Relaxed structures from a DFT study of these cases:
- tricarbonyl(cycloheptatriene)molybdenum adsorbed on a full inhibitor layer of acetic acid (bound by AcOH → C2H3O2* + ½ H2; 7.4 per nm²) on bare W(110)
- the reaction [C2H3O2]* + Mo(cht)(CO)3 → [C2H3O2]Mo(cht)(CO)2* + CO (Mo(cht)(CO)3 = tricarbonyl(cycloheptatriene)molybdenum) at a full inhibitor layer of acetic acid (bound by AcOH → C2H3O2* + ½ H2; 7.4 per nm²) on bare W(110)
- the reaction Mo(cht)(CO)3 → Mo(cht)(CO)2* + CO* (Mo(cht)(CO)3 = tricarbonyl(cycloheptatriene)molybdenum) at a full inhibitor layer of acetic acid (bound by AcOH → C2H3O2* + ½ H2; 7.4 per nm²) on bare W(110)
- the reaction Mo(cht)(CO)3 → C10H7MoO3* + H* (by C-H scission; Mo(cht)(CO)3 = tricarbonyl(cycloheptatriene)molybdenum) at a full inhibitor layer of acetic acid (bound by AcOH → C2H3O2* + ½ H2; 7.4 per nm²) on bare W(110)
- tricarbonyl(cycloheptatriene)molybdenum adsorbed on a full inhibitor layer of acetic acid (bound by AcOH → C2H3O2* + ½ H2; 7.4 per nm²), less one molecule per cell, on bare W(110)
- the reaction Mo(cht)(CO)3 → Mo(cht)(CO)2* + CO* (Mo(cht)(CO)3 = tricarbonyl(cycloheptatriene)molybdenum) at a full inhibitor layer of acetic acid (bound by AcOH → C2H3O2* + ½ H2; 7.4 per nm²), less one molecule per cell, on bare W(110)
- the reaction [C2H3O2]* + Mo(cht)(CO)3 → [C2H3O2]Mo(cht)(CO)2* + CO (Mo(cht)(CO)3 = tricarbonyl(cycloheptatriene)molybdenum) at a full inhibitor layer of acetic acid (bound by AcOH → C2H3O2* + ½ H2; 7.4 per nm²), less one molecule per cell, on bare W(110)
- the reaction Mo(cht)(CO)3 → C10H7MoO3* + H* (by C-H scission; Mo(cht)(CO)3 = tricarbonyl(cycloheptatriene)molybdenum) at a full inhibitor layer of acetic acid (bound by AcOH → C2H3O2* + ½ H2; 7.4 per nm²), less one molecule per cell, on bare W(110)

They can include metastable forms and reference structures, such as a clean host or a free molecule. Learned potentials proposed many of the starting structures, and made any amorphous part.

A slab (C30H38MoO23W84), relaxed in r2SCAN+rVV10 with the first 42 atoms held:
176
Lattice="12.9382 0 0 -5.9863 11.47 0 0 0 32.5" pbc="T T F"
W 3.862 0.273 6
W 11.586 0.819 6
W 6.373 1.365 6
W 1.159 1.912 6
W 8.883 2.458 6
W 3.669 3.004 6
W -1.545 3.55 6
W 6.179 4.096 6
W 0.965 4.643 6
W 8.69 5.189 6
W 3.476 5.735 6
W -1.738 6.281 6
W 5.986 6.827 6
W 0.772 7.374 6
W 8.497 7.92 6
W 3.283 8.466 6
W -1.931 9.012 6
W 5.793 9.558 6
W 0.579 10.104 6
W -4.635 10.651 6
W 3.09 11.197 6
W 0 0 8.235
W 7.724 0.546 8.235
W 2.51 1.092 8.235
W 10.235 1.639 8.235
W 5.021 2.185 8.235
W -0.193 2.731 8.235
W 7.531 3.277 8.235
W 2.317 3.823 8.235
W 10.042 4.37 8.235
W 4.828 4.916 8.235
W -0.386 5.462 8.235
W 7.338 6.008 8.235
W 2.124 6.554 8.235
W -3.09 7.101 8.235
W 4.635 7.647 8.235
W -0.579 8.193 8.235
W 7.145 8.739 8.235
W 1.931 9.285 8.235
W -3.283 9.832 8.235
W 4.441 10.378 8.235
W -0.772 10.924 8.235
W 3.859 0.273 10.469
W 11.591 0.816 10.47
W 6.374 1.364 10.485
W 1.158 1.919 10.475
W 8.889 2.455 10.465
W 3.671 3.005 10.461
W -1.552 3.548 10.467
W 6.178 4.088 10.466
W 0.967 4.639 10.469
W 8.684 5.19 10.46
W 3.476 5.735 10.468
W -1.736 6.283 10.464
W 5.973 6.812 10.45
W 0.771 7.369 10.48
W 8.495 7.923 10.457
W 3.278 8.465 10.463
W -1.928 9.014 10.452
W 5.797 9.561 10.463
W 0.577 10.11 10.465
W -4.62 10.671 10.454
W 3.093 11.194 10.457
W 7.153 8.748 12.535
W 7.735 0.534 12.687
W 2.531 1.077 12.682
W 10.218 1.646 12.678
W 5.011 2.196 12.691
W -0.179 2.723 12.679
W 7.513 3.294 12.664
W 2.318 3.838 12.693
W 10.037 4.36 12.67
W 4.811 4.938 12.679
W -0.413 5.467 12.67
W 7.347 6.014 12.658
W 2.116 6.551 12.677
W -3.109 7.112 12.657
W 4.676 7.653 12.664
W -0.592 8.191 12.682
W 1.956 9.27 12.665
W -3.29 9.828 12.68
W 4.447 10.369 12.684
W -0.758 10.901 12.666
W 6.941 11.467 12.679
O 7.311 3.233 14.727
O 9.997 4.12 14.746
O 4.89 5.232 14.741
O -0.47 5.684 14.741
O -3.298 7.005 14.734
O 1.966 9.04 14.729
O -0.555 10.967 14.73
O 7.495 0.343 14.772
O 2.477 0.799 14.765
O 10.239 1.903 14.755
O 5.245 2.398 14.77
O 0.042 2.848 14.758
O 2.104 3.698 14.752
O 7.533 6.294 14.751
O 2.142 6.819 14.766
O 4.795 7.46 14.762
O -0.662 7.904 14.759
O -3.324 10.044 14.75
O 4.623 10.497 14.752
O 6.725 11.24 14.771
C 6.261 2.886 15.345
C 10.108 3.013 15.35
C 8.574 6.713 15.343
C -0.649 6.782 15.346
C 2.099 7.945 15.348
C 0.493 11.322 15.345
C 1.082 3.26 15.354
C 4.883 6.341 15.353
C 5.66 10.881 15.361
C -3.448 11.15 15.354
C 10.103 3.028 16.845
C 6.271 3.066 16.827
C 1.102 3.253 16.849
C 4.997 6.304 16.841
C -0.858 6.723 16.827
C 8.511 6.927 16.823
C 2.223 8.016 16.835
C -3.535 11.106 16.846
C 0.484 11.143 16.83
C 5.646 10.859 16.858
H -1.648 6 17.036
H 6.713 4.029 17.068
H 5.975 5.914 17.112
H 7.632 7.529 17.061
H 3.054 8.681 17.079
H 0.115 10.143 17.056
H -4.276 10.362 17.142
H 2.181 0.61 17.245
H 9.941 2.027 17.238
H 0.43 2.487 17.236
H 5.265 3.007 17.239
H 2.119 3.101 17.208
H 11.069 3.401 17.194
H 9.331 3.708 17.207
H 0.766 4.227 17.213
H -3.532 7.432 17.173
H -1.132 7.701 17.216
H 6.042 9.898 17.204
H 4.625 10.954 17.22
H 12.263 0.182 17.258
H 5.766 0.379 17.275
H 6.908 2.303 17.279
H 4.251 5.621 17.25
H 8.396 5.975 17.347
H 0.05 6.374 17.323
H 2.381 7.036 17.273
H 4.878 7.293 17.274
H 1.322 8.459 17.258
H -2.572 10.79 17.253
H 1.477 11.287 17.252
H 3.827 1.785 18.379
O 2.315 5.409 19.158
H 5.978 1.659 19.344
H 1.756 1.533 19.498
C 3.871 1.718 19.46
O 6.793 5.176 19.556
C 3.099 4.804 19.759
C 5.132 1.651 20.023
C 5.88 4.622 20.009
C 2.591 1.39 20.185
H 2.572 0.336 20.491
Mo 4.341 3.728 20.84
C 5.479 1.723 21.408
C 2.395 2.3 21.372
H 1.415 2.745 21.496
H 6.533 1.626 21.638
C 4.394 5.222 22.114
C 4.643 2.061 22.488
C 3.251 2.387 22.454
O 4.465 6.119 22.84
H 2.873 2.87 23.349
H 5.135 2.186 23.445

A slab (C30H38MoO23W84), relaxed in r2SCAN+rVV10 with the first 42 atoms held:
176
Lattice="12.9382 0 0 -5.9863 11.47 0 0 0 32.5" pbc="T T F"
W 3.862 0.273 6
W 11.586 0.819 6
W 6.373 1.365 6
W 1.159 1.912 6
W 8.883 2.458 6
W 3.669 3.004 6
W -1.545 3.55 6
W 6.179 4.096 6
W 0.965 4.643 6
W 8.69 5.189 6
W 3.476 5.735 6
W -1.738 6.281 6
W 5.986 6.827 6
W 0.772 7.374 6
W 8.497 7.92 6
W 3.283 8.466 6
W -1.931 9.012 6
W 5.793 9.558 6
W 0.579 10.104 6
W -4.635 10.651 6
W 3.09 11.197 6
W 0 0 8.235
W 7.724 0.546 8.235
W 2.51 1.092 8.235
W 10.235 1.639 8.235
W 5.021 2.185 8.235
W -0.193 2.731 8.235
W 7.531 3.277 8.235
W 2.317 3.823 8.235
W 10.042 4.37 8.235
W 4.828 4.916 8.235
W -0.386 5.462 8.235
W 7.338 6.008 8.235
W 2.124 6.554 8.235
W -3.09 7.101 8.235
W 4.635 7.647 8.235
W -0.579 8.193 8.235
W 7.145 8.739 8.235
W 1.931 9.285 8.235
W -3.283 9.832 8.235
W 4.441 10.378 8.235
W -0.772 10.924 8.235
W 5.969 6.805 10.441
W 3.859 0.278 10.473
W 11.596 0.816 10.472
W 6.378 1.366 10.484
W 1.159 1.921 10.477
W 8.89 2.456 10.463
W 3.672 3.007 10.457
W -1.549 3.55 10.463
W 6.18 4.086 10.467
W 0.969 4.641 10.468
W 8.683 5.189 10.458
W 3.475 5.734 10.467
W -1.736 6.287 10.461
W 0.77 7.373 10.478
W 8.493 7.92 10.457
W 3.277 8.465 10.464
W -1.93 9.02 10.456
W 5.797 9.559 10.466
W 0.578 10.112 10.465
W -4.619 10.67 10.465
W 3.096 11.193 10.457
W 7.135 8.711 12.533
W 12.909 0.035 12.701
W 7.75 0.54 12.686
W 2.546 1.107 12.682
W 10.227 1.647 12.668
W 5.022 2.205 12.695
W -0.176 2.738 12.678
W 7.517 3.289 12.673
W 2.319 3.849 12.7
W 10.037 4.362 12.664
W 4.808 4.93 12.677
W -0.416 5.482 12.667
W 7.348 6.015 12.656
W 2.107 6.554 12.675
W -3.11 7.105 12.655
W 4.683 7.654 12.661
W -0.596 8.198 12.679
W 1.957 9.27 12.667
W -3.254 9.837 12.706
W 4.444 10.362 12.691
W -0.748 10.91 12.666
H -5.011 10.023 13.546
O 10.249 1.906 14.736
O 0.025 2.902 14.744
O 7.31 3.234 14.743
O 10 4.122 14.738
O 4.888 5.223 14.743
O -0.472 5.701 14.728
O -3.298 7.003 14.731
O 1.973 9.038 14.736
O -0.52 10.987 14.72
O 7.532 0.348 14.772
O 2.542 0.852 14.756
O 5.246 2.394 14.77
O 2.088 3.74 14.758
O 7.536 6.283 14.753
O 2.143 6.817 14.76
O 4.794 7.452 14.761
O -0.663 7.919 14.759
O -3.137 10.111 14.8
O 4.623 10.503 14.755
O 6.649 11.439 14.819
C 10.11 3.013 15.337
C 4.887 6.334 15.349
C 8.577 6.703 15.342
C -0.647 6.795 15.343
C 2.104 7.94 15.349
C 0.53 11.322 15.343
C 6.26 2.876 15.356
C 1.054 3.322 15.356
C 5.619 10.968 15.382
C -3.267 11.228 15.376
C 6.248 3.022 16.844
C 10.047 2.983 16.826
C 1.035 3.307 16.848
C 5.017 6.302 16.839
C -0.842 6.719 16.821
C 8.523 6.909 16.824
C 2.232 7.996 16.838
C 0.524 11.096 16.82
C 5.594 10.911 16.877
C -3.246 11.266 16.869
H -1.653 6.021 17.032
H 0.16 10.086 17.006
H 9.211 2.343 17.118
H 6.744 3.951 17.117
H 5.989 5.882 17.091
H 7.646 7.507 17.072
H 3.066 8.654 17.088
H 3.173 0.734 17.217
H 0.966 2.273 17.193
H 10.957 2.538 17.233
H 5.23 3.001 17.227
H 0.153 3.836 17.214
H 9.916 3.979 17.241
H -3.519 7.412 17.172
H -1.074 7.696 17.239
H 6.262 10.114 17.217
H 4.585 10.703 17.225
H -4.273 11.221 17.239
H 1.515 11.228 17.248
H 5.802 0.305 17.298
H 11.947 0.376 17.3
H 6.819 2.208 17.296
H 1.938 3.761 17.25
H 4.257 5.644 17.262
H 8.424 5.947 17.335
H 0.048 6.311 17.301
H 2.391 7.008 17.257
H 4.935 7.299 17.263
H 1.335 8.432 17.274
H -2.696 10.414 17.262
H 9.32 0.599 18.563
H 8.448 2.606 19.347
O 0.691 0.88 19.434
O -1.342 4.703 19.436
C 9.368 0.739 19.638
H 4.367 10.312 19.768
C -1.543 3.677 19.946
C -0.247 1.287 19.97
C 8.836 1.93 20.099
C 3.996 11.136 20.365
Mo 11.1 2.015 20.908
C 8.851 2.468 21.449
H 8.421 3.454 21.565
C 4.396 11.167 21.705
H 5.003 10.328 22.028
C -0.582 2.854 22.152
C 9.444 1.908 22.573
C 10.138 0.658 22.703
O 0.144 3.417 22.854
H 9.418 2.516 23.47
H 10.608 0.484 23.661

A slab (C30H38MoO23W84, net moment 1.2 μB), relaxed in r2SCAN+rVV10 with the first 42 atoms held:
176
Lattice="12.9382 0 0 -5.9863 11.47 0 0 0 32.5" pbc="T T F"
W 3.862 0.273 6
W 11.586 0.819 6
W 6.373 1.365 6
W 1.159 1.912 6
W 8.883 2.458 6
W 3.669 3.004 6
W -1.545 3.55 6
W 6.179 4.096 6
W 0.965 4.643 6
W 8.69 5.189 6
W 3.476 5.735 6
W -1.738 6.281 6
W 5.986 6.827 6
W 0.772 7.374 6
W 8.497 7.92 6
W 3.283 8.466 6
W -1.931 9.012 6
W 5.793 9.558 6
W 0.579 10.104 6
W -4.635 10.651 6
W 3.09 11.197 6
W 0 0 8.235
W 7.724 0.546 8.235
W 2.51 1.092 8.235
W 10.235 1.639 8.235
W 5.021 2.185 8.235
W -0.193 2.731 8.235
W 7.531 3.277 8.235
W 2.317 3.823 8.235
W 10.042 4.37 8.235
W 4.828 4.916 8.235
W -0.386 5.462 8.235
W 7.338 6.008 8.235
W 2.124 6.554 8.235
W -3.09 7.101 8.235
W 4.635 7.647 8.235
W -0.579 8.193 8.235
W 7.145 8.739 8.235
W 1.931 9.285 8.235
W -3.283 9.832 8.235
W 4.441 10.378 8.235
W -0.772 10.924 8.235
W 5.969 6.805 10.442
W 3.859 0.278 10.473
W 11.596 0.816 10.472
W 6.378 1.366 10.484
W 1.159 1.92 10.478
W 8.89 2.456 10.463
W 3.672 3.007 10.457
W -1.549 3.55 10.463
W 6.181 4.086 10.467
W 0.968 4.641 10.468
W 8.683 5.189 10.458
W 3.475 5.734 10.467
W -1.736 6.287 10.461
W 0.77 7.373 10.478
W 8.493 7.92 10.457
W 3.277 8.465 10.464
W -1.93 9.02 10.456
W 5.797 9.558 10.466
W 0.578 10.112 10.465
W -4.619 10.67 10.465
W 3.096 11.193 10.457
W 7.134 8.711 12.534
W 12.908 0.034 12.701
W 7.749 0.54 12.685
W 2.546 1.106 12.683
W 10.226 1.647 12.667
W 5.021 2.205 12.694
W -0.176 2.738 12.678
W 7.517 3.289 12.673
W 2.319 3.849 12.7
W 10.037 4.362 12.664
W 4.808 4.93 12.677
W -0.416 5.482 12.667
W 7.348 6.015 12.656
W 2.107 6.553 12.674
W -3.111 7.105 12.655
W 4.682 7.654 12.661
W -0.596 8.197 12.678
W 1.957 9.27 12.666
W -3.255 9.837 12.706
W 4.444 10.361 12.691
W -0.748 10.91 12.665
H -5.012 10.023 13.546
O 10.25 1.905 14.737
O 0.026 2.902 14.745
O 7.309 3.234 14.744
O 10.001 4.122 14.74
O 4.887 5.222 14.743
O -0.472 5.701 14.729
O -3.298 7.003 14.732
O 1.973 9.037 14.735
O -0.52 10.986 14.72
O 7.531 0.348 14.773
O 2.541 0.851 14.757
O 5.246 2.394 14.77
O 2.089 3.74 14.758
O 7.536 6.282 14.753
O 2.143 6.816 14.76
O 4.794 7.452 14.761
O -0.663 7.92 14.759
O -3.138 10.11 14.8
O 4.621 10.504 14.756
O 6.647 11.441 14.821
C 10.112 3.012 15.338
C 4.886 6.333 15.35
C 8.577 6.702 15.342
C -0.646 6.796 15.343
C 2.103 7.94 15.348
C 0.53 11.321 15.343
C 6.259 2.875 15.355
C 1.054 3.323 15.356
C 5.615 10.974 15.382
C -3.27 11.228 15.376
C 6.248 3.02 16.844
C 10.053 2.98 16.828
C 1.035 3.308 16.848
C 5.017 6.3 16.839
C -0.841 6.72 16.821
C 8.524 6.906 16.825
C 2.233 7.997 16.837
C 0.523 11.096 16.82
C 5.586 10.924 16.878
C -3.251 11.265 16.87
H -1.653 6.023 17.031
H 0.162 10.085 17.006
H 9.212 2.348 17.119
H 6.742 3.951 17.117
H 5.99 5.882 17.09
H 7.647 7.506 17.073
H 3.069 8.655 17.084
H 3.164 0.733 17.219
H 0.968 2.274 17.194
H 10.959 2.525 17.232
H 5.23 2.998 17.228
H 0.153 3.837 17.213
H 1.938 3.763 17.25
H 9.931 3.977 17.244
H -3.518 7.409 17.173
H -1.072 7.698 17.238
H 6.199 10.084 17.219
H 4.565 10.779 17.225
H -4.279 11.216 17.238
H 1.514 11.23 17.248
H 5.799 0.304 17.297
H 11.996 0.364 17.301
H 6.82 2.208 17.296
H 4.259 5.64 17.262
H 8.423 5.944 17.334
H 0.049 6.312 17.3
H 2.393 7.008 17.257
H 4.933 7.296 17.264
H 1.337 8.433 17.274
H -2.699 10.413 17.263
H 9.286 0.616 18.611
H 8.416 2.657 19.339
O 0.682 0.899 19.444
O -1.306 4.73 19.439
C 9.346 0.793 19.679
H 4.376 10.402 19.859
C -0.254 1.321 19.979
C -1.511 3.718 19.971
C 8.814 2.01 20.112
C 3.993 11.239 20.43
Mo 11.117 2.053 20.931
C 8.843 2.58 21.43
H 8.43 3.578 21.515
C 4.381 11.291 21.792
H 4.991 10.463 22.134
C -0.526 2.816 22.175
C 9.414 2.051 22.585
C 10.095 0.798 22.754
O 0.237 3.31 22.891
H 9.39 2.687 23.461
H 10.541 0.642 23.729

A slab (C20H30O20W84), relaxed in r2SCAN+rVV10 with the first 42 atoms held:
154
Lattice="12.9382 0 0 -5.9863 11.47 0 0 0 25" pbc="T T F"
W 3.862 0.273 6
W 11.586 0.819 6
W 6.373 1.365 6
W 1.159 1.912 6
W 8.883 2.458 6
W 3.669 3.004 6
W -1.545 3.55 6
W 6.179 4.096 6
W 0.965 4.643 6
W 8.69 5.189 6
W 3.476 5.735 6
W -1.738 6.281 6
W 5.986 6.827 6
W 0.772 7.374 6
W 8.497 7.92 6
W 3.283 8.466 6
W -1.931 9.012 6
W 5.793 9.558 6
W 0.579 10.104 6
W -4.635 10.651 6
W 3.09 11.197 6
W 0 0 8.235
W 7.724 0.546 8.235
W 2.51 1.092 8.235
W 10.235 1.639 8.235
W 5.021 2.185 8.235
W -0.193 2.731 8.235
W 7.531 3.277 8.235
W 2.317 3.823 8.235
W 10.042 4.37 8.235
W 4.828 4.916 8.235
W -0.386 5.462 8.235
W 7.338 6.008 8.235
W 2.124 6.554 8.235
W -3.09 7.101 8.235
W 4.635 7.647 8.235
W -0.579 8.193 8.235
W 7.145 8.739 8.235
W 1.931 9.285 8.235
W -3.283 9.832 8.235
W 4.441 10.378 8.235
W -0.772 10.924 8.235
W 3.859 0.274 10.469
W 11.591 0.817 10.468
W 6.376 1.364 10.483
W 1.156 1.918 10.472
W 8.887 2.456 10.466
W 3.671 3.005 10.459
W -1.552 3.548 10.466
W 6.18 4.088 10.467
W 0.967 4.639 10.468
W 8.683 5.189 10.462
W 3.478 5.734 10.467
W -1.736 6.283 10.464
W 5.973 6.812 10.45
W 0.771 7.369 10.479
W 8.495 7.922 10.458
W 3.278 8.465 10.463
W -1.928 9.015 10.453
W 5.798 9.562 10.463
W 0.578 10.109 10.464
W -4.62 10.671 10.454
W 3.093 11.195 10.457
W 7.154 8.749 12.536
W 12.93 -0.001 12.68
W 7.736 0.535 12.685
W 2.528 1.078 12.68
W 10.218 1.647 12.676
W 5.012 2.2 12.687
W -0.181 2.723 12.676
W 7.51 3.291 12.673
W 2.315 3.837 12.688
W 10.035 4.359 12.67
W 4.811 4.937 12.679
W -0.413 5.469 12.665
W 7.345 6.012 12.657
W 2.116 6.551 12.673
W -3.109 7.113 12.655
W 4.676 7.653 12.662
W -0.591 8.193 12.681
W 1.956 9.269 12.664
W -3.292 9.83 12.683
W 4.449 10.369 12.681
W -0.755 10.903 12.662
O 10.248 1.897 14.749
O 7.295 3.228 14.748
O 4.883 5.228 14.749
O -0.468 5.683 14.736
O -3.294 7.006 14.736
O 1.972 9.035 14.736
O -0.552 10.969 14.728
O 7.501 0.34 14.774
O 2.52 0.819 14.759
O 5.229 2.387 14.768
O 0.034 2.86 14.757
O 2.097 3.713 14.754
O 9.999 4.115 14.758
O 7.533 6.298 14.757
O 2.143 6.812 14.768
O 4.796 7.46 14.767
O -0.66 7.905 14.765
O -3.289 10.064 14.76
O 4.624 10.506 14.75
O 6.723 11.264 14.779
C 10.114 3.004 15.35
C 8.576 6.716 15.342
C -0.643 6.779 15.343
C 2.103 7.938 15.348
C 0.499 11.314 15.343
C 6.243 2.867 15.353
C 1.07 3.283 15.352
C 4.883 6.34 15.353
C 5.653 10.908 15.361
C -3.35 11.178 15.356
C 6.23 3.012 16.843
C 10.093 2.968 16.845
C 1.069 3.264 16.848
C 5.012 6.308 16.843
C -0.844 6.705 16.825
C 8.517 6.936 16.824
C 2.229 8.005 16.838
C 0.498 11.104 16.825
C 5.611 10.917 16.858
C -3.301 11.172 16.851
H -1.665 6.015 17.024
H 0.145 10.093 17.024
H 6.657 3.977 17.111
H 5.998 5.925 17.095
H 7.653 7.561 17.057
H 3.052 8.679 17.084
H 2.982 0.679 17.227
H 0.907 2.24 17.193
H 9.32 2.271 17.173
H 11.053 2.592 17.206
H 5.218 2.92 17.231
H 2.014 3.638 17.235
H 0.243 3.875 17.217
H -3.515 7.423 17.171
H -1.071 7.685 17.239
H 5.911 9.931 17.228
H -2.607 10.403 17.19
H -4.294 10.927 17.239
H 4.594 11.115 17.195
H 1.492 11.25 17.245
H 12.283 0.192 17.257
H 5.773 0.317 17.293
H 6.865 2.245 17.291
H 9.905 3.957 17.259
H 4.276 5.622 17.263
H 8.387 5.983 17.343
H 0.05 6.297 17.301
H 2.405 7.022 17.263
H 4.894 7.3 17.27
H 1.323 8.43 17.267

A slab (C30H38MoO23W84), relaxed in r2SCAN+rVV10 with the first 42 atoms held:
176
Lattice="12.9382 0 0 -5.9863 11.47 0 0 0 32.5" pbc="T T F"
W 3.862 0.273 6
W 11.586 0.819 6
W 6.373 1.365 6
W 1.159 1.912 6
W 8.883 2.458 6
W 3.669 3.004 6
W -1.545 3.55 6
W 6.179 4.096 6
W 0.965 4.643 6
W 8.69 5.189 6
W 3.476 5.735 6
W -1.738 6.281 6
W 5.986 6.827 6
W 0.772 7.374 6
W 8.497 7.92 6
W 3.283 8.466 6
W -1.931 9.012 6
W 5.793 9.558 6
W 0.579 10.104 6
W -4.635 10.651 6
W 3.09 11.197 6
W 0 0 8.235
W 7.724 0.546 8.235
W 2.51 1.092 8.235
W 10.235 1.639 8.235
W 5.021 2.185 8.235
W -0.193 2.731 8.235
W 7.531 3.277 8.235
W 2.317 3.823 8.235
W 10.042 4.37 8.235
W 4.828 4.916 8.235
W -0.386 5.462 8.235
W 7.338 6.008 8.235
W 2.124 6.554 8.235
W -3.09 7.101 8.235
W 4.635 7.647 8.235
W -0.579 8.193 8.235
W 7.145 8.739 8.235
W 1.931 9.285 8.235
W -3.283 9.832 8.235
W 4.441 10.378 8.235
W -0.772 10.924 8.235
W 3.858 0.273 10.467
W 11.592 0.814 10.472
W 6.376 1.364 10.482
W 1.154 1.919 10.47
W 8.888 2.455 10.463
W 3.671 3.004 10.454
W -1.552 3.55 10.465
W 6.181 4.087 10.463
W 0.966 4.641 10.466
W 8.684 5.193 10.463
W 3.477 5.735 10.465
W -1.738 6.287 10.467
W 5.974 6.815 10.451
W 0.77 7.37 10.479
W 8.493 7.924 10.465
W 3.279 8.464 10.462
W -1.932 9.014 10.456
W 5.802 9.561 10.467
W 0.577 10.108 10.464
W -4.622 10.669 10.459
W 3.093 11.192 10.456
W 7.157 8.751 12.56
W 12.921 0.004 12.694
W 7.74 0.532 12.684
W 2.525 1.088 12.666
W 10.217 1.647 12.669
W 5.017 2.197 12.685
W -0.178 2.731 12.675
W 7.516 3.284 12.668
W 2.316 3.839 12.684
W 10.038 4.357 12.661
W 4.811 4.925 12.664
W -0.414 5.473 12.669
W 7.348 6.009 12.658
W 2.116 6.551 12.672
W -3.116 7.121 12.677
W 4.681 7.648 12.664
W -0.596 8.192 12.684
W 1.956 9.265 12.659
W -3.295 9.832 12.695
W 4.449 10.36 12.68
W -0.753 10.903 12.659
O 2.534 0.861 14.729
O 10.278 1.901 14.748
O 7.316 3.211 14.738
O 2.11 3.721 14.746
O 10.043 4.117 14.746
O 4.875 5.186 14.725
O -0.454 5.692 14.738
O 1.976 9.039 14.728
O 4.593 10.511 14.736
O -0.543 10.964 14.72
O 7.51 0.328 14.772
O 5.249 2.374 14.769
O 0.047 2.875 14.754
O 7.551 6.147 14.757
O 2.15 6.817 14.773
O -3.301 6.928 14.757
O 4.797 7.419 14.768
O -0.657 7.911 14.759
O -3.24 10.111 14.767
O 6.655 11.364 14.808
C 6.27 2.844 15.35
C 10.216 3.016 15.343
C 4.874 6.291 15.338
C -0.614 6.79 15.348
C 2.123 7.948 15.346
C -3.28 11.237 15.345
C 0.51 11.294 15.34
C 1.087 3.288 15.35
C 8.619 6.477 15.355
C 5.572 11.008 15.363
C 7.389 8.923 16.284
C 6.285 2.958 16.842
C 10.358 3.021 16.834
C 1.102 3.256 16.845
C 4.986 6.228 16.826
C 8.692 6.281 16.838
C -0.741 6.738 16.836
C 2.302 8.037 16.83
C 0.514 11.052 16.817
C 5.376 11.175 16.839
C -3.149 11.3 16.827
H 10.476 0.321 16.985
H 8.968 5.242 17.02
H 3.159 8.687 17.022
H 0.116 10.054 16.999
H 3.399 0.72 17.11
H 11.174 2.364 17.122
H 6.761 3.896 17.125
H 5.902 5.702 17.081
H -1.498 6.001 17.098
H 0.896 2.241 17.191
H 2.07 3.579 17.223
H 0.315 3.906 17.231
H 10.562 4.024 17.199
H 4.156 5.649 17.235
H -1.016 7.706 17.248
H -2.678 10.4 17.217
H 1.516 11.15 17.229
H 12.226 0.158 17.323
H 5.822 0.28 17.311
H 6.897 2.155 17.258
H 9.438 2.649 17.293
H 5.279 2.898 17.252
H 0.2 6.401 17.274
H 7.727 6.454 17.308
H -3.5 6.933 17.284
H 2.46 7.059 17.273
H 4.999 7.225 17.252
H 1.433 8.506 17.286
H 5.17 10.206 17.294
H -4.144 11.394 17.265
O 7.464 9.07 17.415
H 4.822 8.438 18.799
O -2.245 8.599 19.287
H 6.043 6.535 19.473
C -3.377 8.827 19.452
C 5.385 8.558 19.721
Mo 7.688 9.225 19.679
C -4.649 11.094 19.731
H 4.713 10.546 19.812
O 1.68 0.719 19.897
C 6.198 7.429 20.067
C 5.313 9.796 20.316
H 7.789 6.435 21.042
C 7.239 7.371 21.01
C 5.799 10.098 21.709
C 7.773 8.435 21.79
C 7.266 9.746 21.832
H 5.682 11.165 21.897
H -4.215 8.233 22.272
H -5.055 10.461 22.366
H 5.192 9.572 22.459
